Relaxed crystal structures

GaAl3O6 (P-1), relaxed in r2SCAN+rVV10:
{"group": "P-1", "cell": {"a": 5.661, "b": 5.853, "c": 6.114, "alpha": 76.16, "beta": 76.3, "gamma": 89.99}, "sites": [["Ga", "2i", 0.2038, 0.2051, 0.1813], ["Al", "2i", 0.2034, 0.7042, 0.1827], ["Al", "2i", 0.3173, 0.0799, 0.6819], ["Al", "2i", 0.3179, 0.579, 0.6811], ["O", "2i", 0.1094, 0.3303, 0.6789], ["O", "2i", 0.1165, 0.8333, 0.6661], ["O", "2i", 0.2573, 0.5079, 0.0029], ["O", "2i", 0.2582, 0.9907, 0.0033], ["O", "2i", 0.4337, 0.6614, 0.3449], ["O", "2i", 0.4394, 0.1644, 0.3513]]}

Sr4Al6O12Se (I-43m), relaxed in r2SCAN+rVV10:
{"group": "I-43m", "cell": {"a": 9.297}, "sites": [["Sr", "8c", 0.1919, 0.1919, 0.1919], ["Al", "12d", 0.25, 0.5, 0], ["O", "24g", 0.154, 0.154, 0.4526], ["Se", "2a", 0, 0, 0]]}

PbAlIO6 (P312), relaxed in r2SCAN+rVV10:
{"group": "P312", "cell": {"a": 5.046, "c": 5.429}, "sites": [["Pb", "1a", 0, 0, 0], ["Al", "1d", "1/3", "2/3", 0.5], ["I", "1f", "2/3", "1/3", 0.5], ["O", "6l", 0.3836, 0.0035, 0.695]]}

SrAl2O4 (P21), no spin, relaxed in r2SCAN+rVV10:
{"group": "P2_1", "cell": {"a": 8.398, "b": 8.771, "c": 5.154, "beta": 93.51}, "sites": [["Sr", "2a", 0.492, 0, 0.2511], ["Sr", "2a", 0.0319, 0.9925, 0.1974], ["Al", "2a", 0.1906, 0.8292, 0.7092], ["Al", "2a", 0.7998, 0.8368, 0.73], ["Al", "2a", 0.7091, 0.6663, 0.2227], ["Al", "2a", 0.6791, 0.1691, 0.8033], ["O", "2a", 0.2644, 0.1691, 0.436], ["O", "2a", 0.7315, 0.3152, 0.595], ["O", "2a", 0.3308, 0.4884, 0.3392], ["O", "2a", 0.2695, 0.9809, 0.8984], ["O", "2a", 0.1672, 0.2906, 0.9372], ["O", "2a", 0.2078, 0.6618, 0.897], ["O", "2a", 0.4855, 0.2189, 0.8852], ["O", "2a", 0.9917, 0.887, 0.645]]}
